Relaxed point defects in CsAlTe2 (C2/c)

Each is one defect in a periodic cell, named by the atoms that it adds and removes. Nearby atoms may have rearranged, and its site needn't be the most stable one. Unless it was free, the lattice is the bulk crystal's, which may come from another functional.

Te in place of one Al atom (Al11Cs12Te25, charge +3), loosely relaxed in r2SCAN+rVV10:
48
Lattice="0 13.2484 0 1.2626 6.6242 -11.9278 -12.1523 6.6242 0.075" pbc="T T T"
Te -9.565 15.354 -11.479
Te -1.609 14.764 -11.341
Te -5.592 21.184 -11.283
Te 0.385 7.053 -10.546
Cs -7.602 11.361 -10.505
Cs 0.595 11.771 -10.454
Al -3.415 13.084 -10.452
Cs -3.519 17.955 -10.33
Al -7.516 19.694 -10.319
Te -5.423 14.494 -9.546
Te -9.352 21.363 -9.441
Te -1.743 8.94 -9.241
Te -11.211 12.19 -8.253
Te -2.701 11.649 -8.238
Te -6.894 18.261 -8.245
Cs -0.697 15.13 -7.533
Cs -5.078 8.333 -7.356
Al -4.981 13.054 -7.44
Al -8.839 19.817 -7.367
Al -0.98 7.148 -7.274
Cs -8.745 15.066 -7.265
Te -10.842 18.33 -6.563
Te -2.652 18.53 -6.571
Te -6.897 11.607 -6.527
Te -4.179 14.535 -5.47
Te -8.245 8.053 -5.291
Te -0.04 8.2 -5.137
Al -10.218 19.802 -4.511
Al -2.011 6.599 -4.369
Cs -10.2 11.41 -4.397
Cs -2.046 11.39 -4.36
Al -6.105 13.033 -4.442
Cs -6.057 17.962 -4.421
Te -0.036 14.736 -3.75
Te -4.017 8.037 -3.554
Te -8.011 14.568 -3.47
Te -9.487 18.443 -2.366
Te -1.397 5.082 -2.338
Te -5.356 11.629 -2.339
Cs -3.416 14.979 -1.606
Al -11.244 20.194 -1.593
Al -3.38 6.569 -1.482
Cs -7.182 8.303 -1.485
Al -7.307 13.082 -1.45
Cs -11.328 14.917 -1.332
Te -0.786 11.795 -0.636
Te -5.258 4.951 -0.545
Te -9.366 11.528 -0.51

Cs in place of one Te atom (Al12Cs13Te23, charge +1), relaxed in r2SCAN+rVV10:
48
Lattice="0 13.2484 0 1.2626 6.6242 -11.9278 -12.1523 6.6242 0.075" pbc="T T T"
Te -1.754 14.752 -11.364
Te -5.498 21.222 -11.143
Al 0.639 19.542 -10.867
Cs -9.1 15.579 -10.589
Al -3.608 13.131 -10.504
Cs 0.258 11.762 -10.375
Cs -3.482 18.047 -10.393
Cs -7.38 11.214 -10.35
Al -7.551 19.789 -10.349
Te -1.013 8.138 -9.847
Te -5.603 14.622 -9.618
Te -9.503 21.304 -9.48
Te -10.664 11.948 -8.462
Te -2.996 11.73 -8.368
Te -7.015 18.281 -8.266
Al -0.534 6.757 -7.655
Al -4.918 13.26 -7.454
Cs -4.789 8.371 -7.409
Cs -0.672 15.101 -7.373
Al -8.921 19.868 -7.348
Cs -8.758 15.078 -6.865
Te -2.484 18.45 -6.751
Te -6.782 11.725 -6.448
Te -10.858 18.411 -6.367
Te -0.094 8.16 -5.462
Te -4.257 14.785 -5.435
Te -8.28 8.08 -5.272
Al -1.987 6.582 -4.571
Cs -2.128 11.494 -4.549
Cs -6.101 18.096 -4.474
Cs -10.218 11.437 -4.439
Al -6.114 13.222 -4.397
Al -10.184 19.828 -4.223
Te -3.961 8.071 -3.695
Te -7.963 14.796 -3.363
Te 0.085 14.715 -3.281
Te -1.427 5.166 -2.421
Te -5.443 11.76 -2.331
Te -9.511 18.439 -2.093
Al -3.421 6.634 -1.562
Cs -7.173 8.417 -1.625
Cs -3.4 15.001 -1.586
Cs -11.489 15.055 -1.508
Al -7.35 13.249 -1.373
Al -11.699 19.63 -1.184
Te -1.62 11.368 -0.831
Te -5.329 5.036 -0.69
Te -9.41 11.802 -0.607

Cs in place of one Te atom (Al12Cs13Te23, charge +3), relaxed in r2SCAN+rVV10:
48
Lattice="0 13.2484 0 1.2626 6.6242 -11.9278 -12.1523 6.6242 0.075" pbc="T T T"
Te -1.732 14.813 -11.356
Te -5.445 21.241 -11.136
Cs -9.193 15.251 -11.022
Al -3.652 13.217 -10.554
Al 0.165 19.257 -10.357
Cs 0.347 11.772 -10.339
Cs -3.751 17.936 -10.29
Al -7.503 19.825 -10.326
Cs -7.228 11.133 -10.241
Te -1.079 8.115 -9.731
Te -5.701 14.626 -9.647
Te -9.479 21.339 -9.489
Te -3.044 11.738 -8.484
Te -10.641 11.853 -8.315
Te -7.031 18.328 -8.231
Al -0.51 6.773 -7.452
Al -4.928 13.285 -7.49
Cs -0.739 15.044 -7.478
Cs -4.795 8.369 -7.384
Al -8.9 19.942 -7.34
Cs -8.703 15.137 -6.947
Te -2.427 18.446 -6.664
Te -6.763 11.761 -6.415
Te -10.833 18.464 -6.34
Te -4.202 14.818 -5.5
Te 0.012 8.193 -5.357
Te -8.243 8.195 -5.271
Cs -2.251 11.449 -4.762
Al -1.921 6.612 -4.496
Cs -5.99 18.146 -4.531
Al -6.044 13.284 -4.397
Cs -10.137 11.509 -4.334
Al -10.104 19.934 -4.312
Te -3.879 8.129 -3.672
Te -0.034 14.744 -3.423
Te -7.9 14.839 -3.354
Te -1.372 5.191 -2.348
Te -5.305 11.846 -2.322
Te -9.43 18.55 -2.07
Al -11.777 19.403 -1.845
Cs -7.051 8.558 -1.651
Cs -3.506 15.156 -1.584
Al -3.389 6.674 -1.55
Al -7.274 13.271 -1.373
Cs -11.35 14.97 -1.432
Te -5.379 5.146 -0.75
Te -1.442 11.483 -0.677
Te -9.276 11.747 -0.542

Cs in place of one Te atom (Al12Cs13Te23, charge -1), relaxed in r2SCAN+rVV10:
48
Lattice="0 13.2484 0 1.2626 6.6242 -11.9278 -12.1523 6.6242 0.075" pbc="T T T"
Te -1.78 14.819 -11.391
Te -5.489 21.33 -11.228
Al -10.854 12.919 -10.527
Al -3.618 13.173 -10.498
Cs 0.192 11.734 -10.442
Cs -9.064 15.952 -10.411
Cs -3.176 18.27 -10.425
Al -7.481 19.823 -10.405
Cs -7.499 11.269 -10.288
Te -0.648 8.094 -9.62
Te -5.574 14.667 -9.558
Te -9.513 21.238 -9.583
Te -2.99 11.737 -8.381
Te -6.841 18.367 -8.324
Te -10.913 11.389 -7.98
Cs -0.904 14.983 -7.555
Al -0.553 6.521 -7.516
Cs -4.753 8.403 -7.457
Al -4.884 13.277 -7.412
Al -8.858 19.842 -7.437
Cs -8.978 14.68 -7.05
Te -2.731 18.459 -6.673
Te -10.701 18.239 -6.54
Te -6.7 11.683 -6.415
Te -8.255 8.07 -5.379
Te -0.157 8.059 -5.366
Te -4.241 14.797 -5.384
Al -2.102 6.557 -4.525
Cs -2.078 11.42 -4.496
Cs -6.233 18.077 -4.475
Al -6.088 13.235 -4.391
Al -10.251 19.828 -4.405
Cs -10.239 11.321 -4.318
Te -0.139 14.664 -3.926
Te -4.092 8.048 -3.66
Te -8.027 14.772 -3.487
Te -1.466 5.171 -2.373
Te -5.397 11.82 -2.293
Te -9.53 18.636 -2.203
Cs -7.333 8.476 -1.572
Al -3.466 6.644 -1.543
Cs -11.458 15.188 -1.505
Al -7.338 13.329 -1.442
Cs -3.164 14.995 -1.43
Al -11.557 7.067 -1.175
Te -5.349 5.037 -0.651
Te -1.314 11.678 -0.713
Te -9.38 11.881 -0.674

Cs in place of one Te atom (Al12Cs13Te23, charge +2, atomic moments summing to 0.4 μB), relaxed in r2SCAN+rVV10:
48
Lattice="0 13.2484 0 1.2626 6.6242 -11.9278 -12.1523 6.6242 0.075" pbc="T T T"
Te -1.712 14.774 -11.348
Te -5.467 21.239 -11.137
Cs -9.074 15.4 -10.841
Al 0.419 19.417 -10.779
Al -3.608 13.169 -10.528
Cs 0.301 11.777 -10.343
Cs -3.626 17.982 -10.347
Al -7.522 19.814 -10.331
Cs -7.233 11.15 -10.233
Te -1.06 8.111 -9.872
Te -5.605 14.639 -9.616
Te -9.474 21.324 -9.446
Te -10.662 11.918 -8.511
Te -3.012 11.715 -8.432
Te -7.028 18.298 -8.245
Al -0.521 6.76 -7.638
Al -4.9 13.266 -7.466
Cs -4.799 8.376 -7.369
Cs -0.701 15.077 -7.416
Al -8.898 19.907 -7.299
Cs -8.71 15.104 -6.895
Te -2.448 18.458 -6.734
Te -6.762 11.748 -6.423
Te -10.815 18.442 -6.267
Te -0.034 8.169 -5.479
Te -4.207 14.804 -5.471
Te -8.26 8.136 -5.213
Cs -2.178 11.474 -4.658
Al -1.937 6.606 -4.559
Cs -6.011 18.132 -4.501
Cs -10.17 11.483 -4.408
Al -6.074 13.277 -4.404
Al -10.148 19.894 -4.166
Te -3.882 8.128 -3.681
Te -7.914 14.858 -3.361
Te 0.02 14.734 -3.262
Te -1.393 5.19 -2.404
Te -5.385 11.824 -2.338
Te -9.5 18.55 -1.948
Al -3.384 6.667 -1.558
Cs -7.048 8.512 -1.64
Cs -3.498 15.119 -1.617
Cs -11.399 15.039 -1.5
Al -7.315 13.287 -1.379
Al -11.83 19.518 -1.383
Te -1.65 11.32 -0.816
Te -5.349 5.115 -0.731
Te -9.349 11.81 -0.586

Al in place of one Te atom (Al13Cs12Te23, charge +1), relaxed in r2SCAN+rVV10:
48
Lattice="0 13.2484 0 1.2626 6.6242 -11.9278 -12.1523 6.6242 0.075" pbc="T T T"
Al -9.569 14.59 -11.394
Te -1.68 14.813 -11.345
Te -5.574 21.231 -11.244
Cs -7.552 11.25 -10.463
Al -3.624 13.24 -10.479
Cs 0.41 11.525 -10.443
Al -7.537 19.725 -10.375
Cs -3.474 18.066 -10.312
Al 0.729 6.918 -9.991
Te -5.715 14.645 -9.664
Te -9.515 21.274 -9.591
Te -1.403 8.218 -9.372
Te -2.96 11.862 -8.361
Te -6.894 18.344 -8.252
Te -10.838 11.881 -8.037
Al -4.956 13.307 -7.485
Cs -0.73 15.102 -7.545
Al -8.875 19.867 -7.477
Cs -4.807 8.416 -7.402
Al -0.725 6.719 -7.295
Cs -8.779 15.107 -7.146
Te -10.883 18.375 -6.66
Te -6.783 11.721 -6.496
Te -2.629 18.374 -6.497
Te -8.261 8.135 -5.435
Te -4.268 14.758 -5.404
Te -0.095 8.156 -5.214
Al -10.163 19.805 -4.615
Cs -2.089 11.477 -4.473
Cs -6.044 18.077 -4.471
Al -2.027 6.581 -4.397
Al -6.102 13.156 -4.409
Cs -10.186 11.432 -4.306
Te 0.027 14.715 -3.771
Te -3.996 8.09 -3.591
Te -8.053 14.613 -3.426
Te -9.399 18.291 -2.597
Te -1.431 5.141 -2.287
Te -5.373 11.733 -2.299
Al -11.047 20.06 -1.729
Cs -7.282 8.386 -1.644
Al -3.432 6.641 -1.481
Cs -3.375 15.018 -1.472
Al -7.409 13.115 -1.392
Cs -11.513 15.086 -1.382
Te -5.35 5.073 -0.617
Te -9.378 11.549 -0.49
Te -0.684 12.193 -0.315

Al in place of one Te atom (Al13Cs12Te23, charge +3), relaxed in r2SCAN+rVV10:
48
Lattice="0 13.2484 0 1.2626 6.6242 -11.9278 -12.1523 6.6242 0.075" pbc="T T T"
Te -1.695 14.855 -11.402
Te -5.943 20.942 -11.282
Al 0.616 6.845 -10.739
Al -3.569 13.26 -10.454
Cs 0.249 11.704 -10.343
Cs -3.6 18.034 -10.29
Cs -7.223 11.145 -10.198
Al -7.782 19.484 -10.136
Te -1.294 8.283 -9.767
Te -5.624 14.668 -9.591
Te -9.593 21.18 -9.339
Te -10.618 12.173 -8.646
Te -2.96 11.799 -8.361
Te -6.939 18.328 -8.003
Al -0.534 6.845 -7.647
Cs -4.714 8.346 -7.459
Al -4.909 13.3 -7.461
Cs -0.806 15.023 -7.504
Cs -8.756 15.149 -7.186
Al -8.861 19.931 -7.136
Te -2.341 18.421 -6.713
Te -6.736 11.685 -6.501
Te -10.814 18.56 -6.029
Te -0.04 8.23 -5.474
Te -4.279 14.739 -5.352
Te -8.048 8.218 -5.152
Cs -10.234 11.502 -4.764
Al -1.896 6.612 -4.56
Cs -2.252 11.385 -4.615
Al -6.153 13.144 -4.435
Cs -6.009 18.037 -4.353
Al -9.89 20.005 -4.103
Te -3.919 8.022 -3.696
Te -8.192 14.541 -3.46
Te 0.319 1.79 -3.161
Te -1.332 5.217 -2.383
Te -5.446 11.685 -2.339
Te -9.311 18.601 -1.908
Cs -3.548 15.066 -1.594
Al -3.355 6.642 -1.537
Al -7.476 13.011 -1.537
Cs -6.952 8.401 -1.449
Al -11.574 19.633 -1.429
Cs -11.461 15.08 -1.346
Te -1.451 11.776 -0.685
Te -5.242 5.059 -0.582
Al -11.028 8.909 -0.481
Te -9.62 11.203 -0.348

Al in place of one Te atom (Al13Cs12Te23, charge -1), relaxed in r2SCAN+rVV10:
48
Lattice="0 13.2484 0 1.2626 6.6242 -11.9278 -12.1523 6.6242 0.075" pbc="T T T"
Te -1.591 14.746 -11.354
Te -5.526 21.343 -11.243
Al -9.896 14.904 -11.004
Al 1.06 6.059 -10.586
Al -3.493 13.187 -10.456
Cs -3.359 18.139 -10.455
Cs 0.579 11.632 -10.409
Cs -7.443 11.429 -10.3
Al -7.456 19.788 -10.335
Te -0.676 8.045 -9.773
Te -5.418 14.727 -9.549
Te -9.394 21.326 -9.473
Te -2.9 11.715 -8.361
Te -6.832 18.404 -8.203
Te -10.878 11.433 -8.096
Al -0.517 6.591 -7.564
Cs -0.844 14.975 -7.486
Cs -4.817 8.445 -7.433
Al -4.81 13.293 -7.434
Cs -8.851 15.002 -7.41
Al -8.813 19.91 -7.328
Te -2.662 18.513 -6.728
Te -6.719 11.762 -6.494
Te -10.698 18.35 -6.403
Te -0.086 8.089 -5.412
Te -4.24 14.811 -5.368
Te -8.262 8.152 -5.242
Al -2.054 6.597 -4.552
Cs -2.092 11.424 -4.522
Al -6.136 13.264 -4.429
Cs -6.287 18.085 -4.382
Cs -10.211 11.4 -4.315
Al -10.253 19.917 -4.303
Te -0.172 14.712 -3.76
Te -4.037 8.076 -3.651
Te -8.107 14.744 -3.52
Te -1.444 5.174 -2.415
Te -5.471 11.829 -2.344
Te -9.646 18.72 -2.058
Al -3.405 6.661 -1.534
Cs -11.397 15.106 -1.452
Cs -7.343 8.504 -1.419
Al -7.445 13.293 -1.428
Cs -3.312 15.042 -1.444
Al -11.815 20.164 -1.222
Te -1.446 11.533 -0.745
Te -5.336 5.112 -0.637
Te -9.342 11.722 -0.506

Al in place of one Te atom (Al13Cs12Te23, charge -3), loosely relaxed in r2SCAN+rVV10:
48
Lattice="0 13.2484 0 1.2626 6.6242 -11.9278 -12.1523 6.6242 0.075" pbc="T T T"
Te -1.508 14.724 -11.294
Te -5.635 21.352 -11.297
Al -9.403 15.209 -11.183
Al 0.873 7.028 -10.593
Cs -7.871 11.535 -10.477
Cs -3.25 18.104 -10.482
Cs 0.436 11.37 -10.379
Al -3.424 13.184 -10.352
Al -7.523 19.733 -10.444
Te -9.5 21.241 -9.551
Te -1.482 8.079 -9.494
Te -5.39 14.706 -9.53
Te -6.823 18.371 -8.303
Te -11.015 11.717 -8.182
Te -2.776 11.806 -8.202
Al -0.777 6.608 -7.483
Cs -8.905 14.989 -7.51
Cs -4.739 8.414 -7.436
Al -4.763 13.308 -7.405
Cs -0.685 15.07 -7.434
Al -8.816 19.846 -7.435
Te -6.696 11.735 -6.578
Te -10.74 18.321 -6.533
Te -2.748 18.346 -6.518
Te -8.204 8.076 -5.364
Te -0.22 8.117 -5.353
Te -4.186 14.734 -5.275
Cs -10.208 11.398 -4.484
Al -2.114 6.563 -4.448
Al -6.129 13.174 -4.448
Cs -6.233 18.009 -4.397
Al -10.173 19.801 -4.406
Cs -1.962 11.47 -4.274
Te -8.133 14.664 -3.675
Te 0.057 14.716 -3.716
Te -4.1 8.038 -3.538
Te -9.527 18.356 -2.384
Te -1.394 5.164 -2.342
Te -5.486 11.784 -2.326
Al -7.508 13.283 -1.495
Cs -11.422 15.069 -1.454
Al -3.386 6.62 -1.446
Cs -7.536 8.322 -1.436
Cs -3.096 14.972 -1.403
Al -11.387 7.029 -1.104
Te -9.404 11.657 -0.613
Te -1.125 11.748 -0.564
Te -5.261 5.043 -0.5

Al in place of one Te atom (Al13Cs12Te23, charge +2, atomic moments summing to 0.4 μB), relaxed in r2SCAN+rVV10:
48
Lattice="0 13.2484 0 1.2626 6.6242 -11.9278 -12.1523 6.6242 0.075" pbc="T T T"
Te -1.561 14.748 -11.306
Te -5.745 21.094 -11.299
Al 0.509 6.739 -10.81
Al -3.485 13.206 -10.386
Cs -3.506 18.025 -10.38
Cs -7.232 11.231 -10.225
Al -7.64 19.64 -10.247
Cs 0.421 11.633 -10.09
Te -1.313 8.243 -9.724
Te -5.473 14.697 -9.531
Te -9.467 21.283 -9.346
Te -10.679 12.115 -8.66
Te -2.892 11.765 -8.281
Te -6.884 18.348 -8.118
Al -0.558 6.783 -7.641
Cs -0.721 15.017 -7.478
Cs -4.687 8.358 -7.41
Al -4.835 13.291 -7.406
Cs -8.695 15.121 -7.239
Al -8.785 19.924 -7.195
Te -2.379 18.359 -6.698
Te -6.709 11.699 -6.501
Te -10.715 18.455 -6.154
Te -0.028 8.146 -5.445
Te -4.226 14.742 -5.309
Te -8.068 8.157 -5.134
Cs -10.118 11.472 -4.669
Al -1.87 6.516 -4.559
Cs -2.182 11.357 -4.541
Al -6.138 13.163 -4.415
Cs -6.107 18.003 -4.341
Al -9.971 19.932 -4.149
Te -3.845 7.92 -3.58
Te -8.134 14.61 -3.474
Te 0.134 14.907 -3.481
Te -5.524 11.645 -2.363
Te -1.308 5.081 -2.319
Te -9.517 18.626 -1.916
Al -7.535 13.04 -1.485
Cs -3.666 14.993 -1.514
Al -3.319 6.555 -1.407
Cs -7.112 8.391 -1.399
Cs -11.476 15.06 -1.353
Al -11.694 19.896 -1.283
Al -11.803 9.539 -0.911
Te -1.546 11.716 -0.781
Te -5.256 5.041 -0.524
Te -9.495 11.439 -0.455

Al in place of one Te atom (Al13Cs12Te23, charge -2, atomic moments summing to 0.2 μB), relaxed in r2SCAN+rVV10:
48
Lattice="0 13.2484 0 1.2626 6.6242 -11.9278 -12.1523 6.6242 0.075" pbc="T T T"
Te -1.509 14.716 -11.29
Te -5.635 21.368 -11.305
Al -9.403 15.081 -11.159
Al 0.838 6.874 -10.523
Cs -3.307 18.091 -10.476
Cs 0.496 11.366 -10.384
Cs -7.788 11.52 -10.446
Al -3.429 13.177 -10.367
Al -7.514 19.755 -10.425
Te -5.407 14.692 -9.551
Te -1.474 8.084 -9.539
Te -9.492 21.256 -9.54
Te -6.821 18.393 -8.286
Te -10.994 11.756 -8.223
Te -2.782 11.808 -8.216
Al -0.774 6.644 -7.498
Cs -8.868 15.026 -7.452
Cs -4.746 8.424 -7.444
Al -4.78 13.3 -7.42
Cs -0.669 15.069 -7.424
Al -8.819 19.86 -7.419
Te -6.707 11.733 -6.562
Te -10.745 18.334 -6.514
Te -2.72 18.361 -6.545
Te -0.201 8.122 -5.365
Te -8.227 8.095 -5.344
Te -4.207 14.752 -5.306
Al -2.096 6.565 -4.46
Cs -10.22 11.41 -4.468
Al -6.135 13.19 -4.453
Cs -6.211 18.04 -4.404
Al -10.179 19.812 -4.392
Cs -2.005 11.466 -4.313
Te 0.043 14.712 -3.663
Te -4.074 8.046 -3.555
Te -8.132 14.677 -3.64
Te -9.515 18.372 -2.353
Te -1.405 5.164 -2.345
Te -5.495 11.787 -2.335
Al -3.389 6.63 -1.451
Cs -7.495 8.354 -1.451
Al -7.496 13.289 -1.487
Cs -3.188 14.976 -1.436
Cs -11.448 15.078 -1.444
Al -11.355 20.149 -1.167
Te -9.377 11.682 -0.598
Te -1.173 11.742 -0.582
Te -5.268 5.051 -0.521

Al in place of one Cs atom (Al13Cs11Te24, charge +2), relaxed in r2SCAN+rVV10:
48
Lattice="0 13.2484 0 1.2626 6.6242 -11.9278 -12.1523 6.6242 0.075" pbc="T T T"
Al 1.241 12.825 -11.743
Te -1.069 14.185 -11.155
Te -9.805 14.898 -11.234
Te -5.688 21.424 -11.248
Al 0.523 6.619 -10.392
Cs -7.639 11.553 -10.351
Cs -3.305 18.009 -10.397
Al -7.461 19.755 -10.371
Al -3.286 12.78 -10.285
Te -9.722 20.988 -9.726
Te -5.021 14.599 -9.58
Te -1.47 8.026 -9.451
Te -11.014 11.69 -8.286
Te -6.845 18.283 -8.344
Te -2.762 11.552 -8.094
Cs -8.894 15.028 -7.522
Al -0.778 6.581 -7.391
Al -4.693 13.188 -7.363
Al -8.932 19.617 -7.448
Cs -4.763 8.329 -7.274
Cs -0.783 14.942 -7.336
Te -6.758 11.773 -6.574
Te -10.855 18.241 -6.45
Te -2.581 18.285 -6.208
Te -8.33 8.102 -5.601
Te -0.122 8.166 -5.378
Te -4.232 14.692 -5.252
Cs -10.146 11.418 -4.548
Al -6.233 13.218 -4.456
Cs -6.176 18.093 -4.454
Al -10.192 19.853 -4.475
Al -1.948 6.7 -4.32
Cs -2.174 11.498 -4.329
Te -8.178 14.812 -3.658
Te 0.033 14.749 -3.618
Te -3.941 8.085 -3.325
Te -9.395 18.655 -2.269
Te -5.816 11.813 -2.244
Te -1.165 5.164 -2.099
Cs -11.354 15.559 -1.814
Al -7.629 13.519 -1.49
Al -3.388 6.458 -1.394
Cs -3.26 15.016 -1.385
Al -11.492 20.008 -1.397
Cs -7.518 8.48 -1.335
Te -5.31 4.95 -0.552
Te -1.253 11.777 -0.594
Te -9.713 11.871 -0.577

Al in place of one Cs atom (Al13Cs11Te24, charge +1, atomic moments summing to 0.4 μB), relaxed in r2SCAN+rVV10:
48
Lattice="0 13.2484 0 1.2626 6.6242 -11.9278 -12.1523 6.6242 0.075" pbc="T T T"
Al 1.115 12.532 -11.456
Te -9.788 14.883 -11.256
Te -5.674 21.413 -11.26
Te -1.154 14.334 -11.182
Al 0.538 6.617 -10.407
Cs -7.628 11.53 -10.352
Cs -3.323 18.007 -10.394
Al -7.496 19.782 -10.389
Al -3.291 12.911 -10.308
Te -9.702 21.065 -9.68
Te -5.127 14.628 -9.558
Te -1.452 8.041 -9.485
Te -10.994 11.709 -8.284
Te -6.863 18.329 -8.332
Te -2.775 11.603 -8.14
Cs -8.894 15.052 -7.519
Al -8.933 19.704 -7.456
Al -0.782 6.594 -7.419
Al -4.716 13.201 -7.375
Cs -4.758 8.346 -7.306
Cs -0.769 14.937 -7.347
Te -6.756 11.766 -6.554
Te -10.83 18.261 -6.458
Te -2.615 18.294 -6.32
Te -8.301 8.1 -5.519
Te -0.145 8.145 -5.385
Te -4.208 14.702 -5.271
Cs -10.167 11.432 -4.529
Al -10.179 19.831 -4.458
Al -6.191 13.216 -4.445
Cs -6.165 18.085 -4.449
Al -1.97 6.627 -4.342
Cs -2.159 11.469 -4.348
Te 0.04 14.729 -3.612
Te -8.136 14.793 -3.642
Te -3.966 8.06 -3.397
Te -5.693 11.823 -2.258
Te -9.407 18.593 -2.267
Te -1.215 5.178 -2.148
Cs -11.366 15.401 -1.722
Al -7.595 13.441 -1.481
Al -3.372 6.508 -1.401
Cs -7.516 8.483 -1.371
Cs -3.24 15.057 -1.386
Al -11.48 19.975 -1.401
Te -1.244 11.757 -0.593
Te -9.648 11.878 -0.594
Te -5.307 5.006 -0.54

One Cs vacancy (Al32Cs31Te64, charge -1), relaxed in r2SCAN+rVV10:
127
Lattice="-5.3134 13.2484 11.9528 -5.3134 -13.2484 11.9528 8.233 0 17.8292" pbc="T T T"
Al -0.665 -0.025 1.494
Te -0.05 -1.496 3.596
Cs -1.986 -4.825 4.494
Te -1.382 1.474 6.591
Cs 0.726 -1.794 7.436
Al -3.317 -0.055 7.478
Te -1.208 -5.148 8.337
Te -2.714 -1.504 9.584
Al -0.588 -6.605 10.443
Al 3.452 0.054 10.408
Cs -0.594 1.795 10.426
Cs -4.639 8.421 10.447
Al -4.65 0.033 10.46
Cs -4.691 -4.912 10.573
Te -2.516 -8.122 11.336
Te 1.513 -1.48 11.296
Te -2.543 5.135 11.317
Te -4.066 -11.74 12.524
Te 0.037 -5.141 12.531
Te 4.069 1.492 12.517
Te -4.032 1.491 12.556
Al -1.927 -6.664 13.43
Cs -1.914 -1.803 13.413
Al -5.978 -0.034 13.446
Al 2.129 -0.036 13.402
Cs 2.138 4.831 13.408
Al -1.93 6.582 13.419
Te -3.805 -5.088 14.338
Te 0.176 1.486 14.279
Te -3.874 8.109 14.306
Te -1.267 -8.081 15.546
Te -5.355 -1.48 15.542
Te 2.754 -1.467 15.51
Te -1.31 5.136 15.521
Cs -3.327 -11.368 16.319
Cs -7.245 -4.915 16.315
Al -3.249 -6.581 16.41
Cs 0.78 -4.818 16.377
Al -7.304 0.036 16.432
Al 0.8 0.049 16.386
Cs -3.25 1.794 16.412
Al -3.254 6.662 16.407
Cs 4.938 1.882 16.451
Te 2.873 5.159 17.223
Te -5.185 -8.103 17.298
Te -1.143 -1.484 17.269
Te -5.195 5.136 17.3
Te -2.629 -5.139 18.535
Te -6.701 1.492 18.532
Te 1.409 1.494 18.489
Te -2.635 8.117 18.5
Al 3.52 6.588 19.337
Cs -0.555 -8.414 19.367
Al -4.577 -6.679 19.395
Cs -4.598 -1.812 19.393
Cs 3.535 -1.778 19.353
Al -0.531 -0.038 19.371
Cs -0.514 4.835 19.377
Al -4.574 6.587 19.402
Te 1.581 -5.131 20.231
Te 5.637 1.49 20.236
Te 1.55 8.104 20.239
Te -2.482 -11.757 20.251
Te -6.53 -5.148 20.283
Te -2.479 1.484 20.259
Te 4.122 5.141 21.435
Te -3.962 -8.109 21.522
Te -8.01 -1.498 21.51
Te 0.086 -1.483 21.475
Te -3.942 5.132 21.489
Te 0.08 11.771 21.472
Al 2.19 -6.578 22.339
Al 6.23 0.027 22.306
Cs 2.221 1.807 22.33
Al 2.185 6.646 22.327
Al -5.91 -6.581 22.386
Cs -1.856 -4.836 22.361
Al -9.955 0.028 22.416
Al -1.862 0.039 22.361
Cs -5.933 1.804 22.392
Cs -1.856 8.419 22.362
Te 0.253 -8.116 23.207
Te -3.807 -1.487 23.246
Te 4.297 -1.511 23.216
Te 0.232 5.128 23.239
Te 2.807 -5.141 24.441
Te 2.8 8.109 24.431
Te -5.309 -5.127 24.493
Te -1.246 1.485 24.463
Al 0.861 -6.679 25.332
Cs 0.864 -1.815 25.331
Cs -3.211 4.837 25.347
Cs 4.926 4.836 25.263
Al 0.859 6.591 25.322
Cs 0.857 11.455 25.334
Cs -7.269 -1.775 25.367
Al -3.192 -0.04 25.35
Te -1.098 -5.148 26.184
Te -5.131 1.492 26.236
Te 2.974 1.484 26.187
Te -1.085 8.116 26.223
Te 1.48 -8.094 27.432
Te 1.484 5.145 27.426
Te -2.573 -1.482 27.454
Al -0.466 -6.58 28.313
Cs -4.486 -4.823 28.347
Al -4.518 0.047 28.338
Cs -0.461 1.794 28.309
Al -0.463 6.664 28.316
Te -6.466 -1.474 29.215
Te 1.639 -1.487 29.182
Te -2.404 5.135 29.205
Te 1.642 11.748 29.177
Te 0.076 -5.076 30.379
Te -3.901 1.491 30.443
Te 0.148 8.117 30.416
Cs -1.821 -1.799 31.312
Al -5.853 -0.034 31.32
Cs 2.252 4.833 31.276
Al -1.792 6.587 31.304
Te 0.304 1.487 32.162
Te -1.17 5.146 33.408
Cs -3.12 1.797 34.293
Te -0.999 -1.51 35.138
Al -0.403 -0.055 37.242
Cs -0.422 4.836 37.289
Te -2.343 1.468 38.127
